Relaxed structures: CaYAsS

Films of CaYAsS with (110) faces were cut to different thicknesses. Each has the bulk's composition, and bare surfaces. Indices refer to the conventional cell of the ordered crystal (P4/mmm). The in-plane lattice was held at the bulk's, and all atoms relaxed.

The (110) surface of CaYAsS (P4/mmm), 5.7 Å film, relaxed in PBEsol (GPAW):
8
Lattice="5.7057 0 0 0 5.696 0 0 0 15.8488" pbc="T T F"
As 0 0 6.432
S 2.853 2.848 6.447
Ca 2.853 0 6.576
Y 0 2.848 6.633
Y 0 0 9.216
Ca 2.853 2.848 9.273
S 2.853 0 9.402
As 0 2.848 9.416

The (110) surface of CaYAsS (P4/mmm), 8.5 Å film, relaxed in PBEsol (GPAW):
12
Lattice="5.7057 0 0 0 5.696 0 0 0 18.6975" pbc="T T F"
As 0 0 6.452
S 2.853 2.848 6.479
Ca 2.853 0 6.559
Y 0 2.848 6.595
Y 0 0 9.349
S 2.853 0 9.349
As 0 2.848 9.349
Ca 2.853 2.848 9.349
Ca 2.853 0 12.138
Y 0 2.848 12.102
As 0 0 12.246
S 2.853 2.848 12.218

The (110) surface of CaYAsS (P4/mmm), 11.4 Å film, relaxed in PBEsol (GPAW):
16
Lattice="5.7057 0 0 0 5.696 0 0 0 21.5463" pbc="T T F"
As 0 0 6.439
S 2.853 2.848 6.473
Ca 2.853 0 6.561
Y 0 2.848 6.609
Y 0 0 9.315
Ca 2.853 2.848 9.337
S 2.853 0 9.371
As 0 2.848 9.368
As 0 0 12.178
Ca 2.853 0 12.209
Y 0 2.848 12.231
S 2.853 2.848 12.176
Y 0 0 14.937
Ca 2.853 2.848 14.985
S 2.853 0 15.073
As 0 2.848 15.107
